Relaxed crystal structures

CeTi2O6 (C2/m), relaxed in r2SCAN+U:
{"group": "C2/m", "cell": {"a": 9.873, "b": 3.765, "c": 6.929, "beta": 119.26}, "sites": [["Ce", "2a", 0, 0, 0], ["Ti", "4i", 0.823, 0, 0.3899], ["O", "4i", 0.9767, 0, 0.3083], ["O", "4i", 0.6513, 0, 0.1027], ["O", "4i", 0.2787, 0, 0.4041]]}

CeNb2O6 (Pmma), relaxed in r2SCAN+U:
{"group": "Pmma", "cell": {"a": 5.556, "b": 7.963, "c": 5.586}, "sites": [["Ce", "2e", 0.25, 0, 0.7458], ["Nb", "4k", 0.25, 0.2638, 0.2514], ["O", "2e", 0.25, 0, 0.3106], ["O", "2f", 0.25, 0.5, 0.1961], ["O", "4g", 0, 0.1941, 0], ["O", "4h", 0, 0.2539, 0.5]]}

CeNb2O6 (Cmmm), relaxed in r2SCAN+U:
{"group": "Cmmm", "cell": {"a": 7.873, "b": 7.873, "c": 7.976}, "sites": [["Ce", "4i", 0, 0.2465, 0], ["Nb", "8o", 0.2477, 0, 0.2639], ["O", "4g", 0.2, 0, 0], ["O", "4h", 0.2846, 0, 0.5], ["O", "4k", 0, 0, 0.2764], ["O", "4l", 0, 0.5, 0.1897], ["O", "8m", 0.25, 0.25, 0.2162]]}

CeNb2O6 (Cmmm), relaxed in r2SCAN:
{"group": "Cmmm", "cell": {"a": 7.862, "b": 7.882, "c": 7.963}, "sites": [["Ce", "4i", 0, 0.2456, 0], ["Nb", "8o", 0.2481, 0, 0.2635], ["O", "4g", 0.1995, 0, 0], ["O", "4h", 0.2859, 0, 0.5], ["O", "4k", 0, 0, 0.2755], ["O", "4l", 0, 0.5, 0.1876], ["O", "8m", 0.25, 0.25, 0.2157]]}

CeMo2O7 (I4/mmm), relaxed in r2SCAN+U:
{"group": "I4/mmm", "cell": {"a": 3.839, "c": 17.126}, "sites": [["Ce", "2b", 0, 0, 0.5], ["Mo", "4e", 0, 0, 0.1309], ["O", "2a", 0, 0, 0], ["O", "8g", 0, 0.5, 0.105], ["O", "4e", 0, 0, 0.2282]]}

CeMo2O7 (P21/m), relaxed in r2SCAN+U:
{"group": "P2_1/m", "cell": {"a": 5.418, "b": 5.415, "c": 9.192, "beta": 107.07}, "sites": [["Ce", "2e", 0.2387, 0.25, 0.4989], ["Mo", "2e", 0.6151, 0.25, 0.2387], ["Mo", "2e", 0.876, 0.25, 0.7574], ["O", "2e", 0.4648, 0.25, 0.0528], ["O", "2e", 0.8041, 0.25, 0.4964], ["O", "2e", 0.9113, 0.25, 0.9439], ["O", "4f", 0.107, 0.0026, 0.7327], ["O", "4f", 0.4062, 0.5052, 0.3133]]}

CeV2O7 (Cmc21), relaxed in r2SCAN+U:
{"group": "Cmc2_1", "cell": {"a": 18.344, "b": 5.089, "c": 5.15}, "sites": [["Ce", "4a", 0, 0.2489, 0], ["V", "8b", 0.1285, 0.2491, 0.4716], ["O", "4a", 0, 0.1695, 0.4511], ["O", "8b", 0.0863, 0.47, 0.7423], ["O", "8b", 0.1162, 0.0438, 0.1679], ["O", "8b", 0.2108, 0.3242, 0.4853]]}

CeV2O7 (Cmc21), relaxed in r2SCAN:
{"group": "Cmc2_1", "cell": {"a": 18.356, "b": 5.087, "c": 5.15}, "sites": [["Ce", "4a", 0, 0.2491, 0], ["V", "8b", 0.1285, 0.2489, 0.4723], ["O", "4a", 0, 0.1686, 0.4504], ["O", "8b", 0.0862, 0.4702, 0.7418], ["O", "8b", 0.1164, 0.0434, 0.1678], ["O", "8b", 0.2106, 0.3244, 0.4858]]}

CeRe2O7 (Cmcm), relaxed in r2SCAN+U:
{"group": "Cmcm", "cell": {"a": 17.069, "b": 5.457, "c": 5.473}, "sites": [["Ce", "4c", 0, 0.246, 0.25], ["Re", "8g", 0.1254, 0.7492, 0.25], ["O", "4c", 0, 0.7957, 0.25], ["O", "8e", 0.1148, 0, 0], ["O", "8e", 0.4088, 0, 0], ["O", "8g", 0.2208, 0.677, 0.25]]}

Ce2Ti3O9 (P4/mmm), relaxed in r2SCAN+U:
{"group": "P4/mmm", "cell": {"a": 3.831, "c": 11.95}, "sites": [["Ce", "2h", 0.5, 0.5, 0.1796], ["Ti", "1a", 0, 0, 0], ["Ti", "2g", 0, 0, 0.3491], ["O", "2f", 0, 0.5, 0], ["O", "2g", 0, 0, 0.1615], ["O", "4i", 0, 0.5, 0.3136], ["O", "1b", 0, 0, 0.5]]}

Ce2Mo3O10 (I4/mmm), relaxed in r2SCAN+U:
{"group": "I4/mmm", "cell": {"a": 3.89, "c": 25.614}, "sites": [["Mo", "2a", 0, 0, 0], ["Mo", "4e", 0, 0, 0.1736], ["Ce", "4e", 0, 0, 0.4099], ["O", "4c", 0, 0.5, 0], ["O", "4e", 0, 0, 0.081], ["O", "8g", 0, 0.5, 0.1517], ["O", "4e", 0, 0, 0.2384]]}

CeNb2O6 (Pnma), relaxed in r2SCAN+U:
{"group": "Pnma", "cell": {"a": 11.237, "b": 7.71, "c": 5.406}, "sites": [["Ce", "4c", 0.4586, 0.25, 0.0499], ["Nb", "8d", 0.3572, 0.504, 0.5422], ["O", "8d", 0.2919, 0.4465, 0.8802], ["O", "8d", 0.5239, 0.4632, 0.7316], ["O", "4c", 0.6227, 0.25, 0.3562], ["O", "4c", 0.3559, 0.25, 0.4545]]}

CeNb2O6 (Pbcn), relaxed in r2SCAN+U:
{"group": "Pbcn", "cell": {"a": 15.166, "b": 5.743, "c": 5.392}, "sites": [["Ce", "4c", 0, 0.2375, 0.75], ["Nb", "8d", 0.1693, 0.3237, 0.3276], ["O", "8d", 0.0873, 0.0981, 0.404], ["O", "8d", 0.0965, 0.4386, 0.0334], ["O", "8d", 0.2606, 0.1319, 0.1519]]}
